Relaxed crystal structures

Li2FeO4 (Pmn21), relaxed in r2SCAN+U:
{"group": "Pmn2_1", "cell": {"a": 6.771, "b": 5.119, "c": 5.014}, "sites": [["Li", "4b", 0.2494, 0.317, 0.987], ["Fe", "2a", 0, 0.8163, -0.0046], ["O", "4b", 0.1979, 0.6775, 0.8711], ["O", "2a", 0, 0.1294, 0.9275], ["O", "2a", 0.5, 0.234, 0.8188]]}

Li3Fe(O2)3 (R-3), relaxed in r2SCAN+U:
{"group": "R-3", "cell": {"a": 6.665, "c": 8.047}, "sites": [["Li", "9e", 0.5, 0, 0], ["Fe", "3a", 0, 0, 0], ["O", "18f", 0.2689, 0.2249, 0.1416]]}

LiFePO5 (C2/m), relaxed in r2SCAN+U:
{"group": "C2/m", "cell": {"a": 9.021, "b": 8.742, "c": 6.166, "beta": 132.75}, "sites": [["Li", "4i", 0.2241, 0, 0.4863], ["Fe", "4i", 0.2315, 0, 0.9626], ["P", "4g", 0, 0.2504, 0], ["O", "8j", 0.0084, 0.1476, 0.8065], ["O", "8j", 0.3121, 0.1468, 0.8095], ["O", "4i", 0.3939, 0, 0.3824]]}

FePO4 (I-43d), relaxed in r2SCAN+U:
{"group": "I-43d", "cell": {"a": 10.598}, "sites": [["Fe", "12a", 0.375, 0, 0.25], ["P", "12b", 0.875, 0, 0.25], ["O", "48e", 0.2689, 0.9589, 0.1161]]}

LiFePO5 (C2/m), relaxed in r2SCAN+U:
{"group": "C2/m", "cell": {"a": 9.287, "b": 8.978, "c": 7.856, "beta": 116.23}, "sites": [["Li", "4e", 0.25, 0.25, 0], ["Fe", "4i", 0.3253, 0, 0.1982], ["P", "4g", 0, 0.2493, 0], ["O", "8j", 0.147, 0.1536, 0.1231], ["O", "8j", 0.4454, 0.1546, 0.1234], ["O", "4i", 0.4179, 0, 0.4601]]}
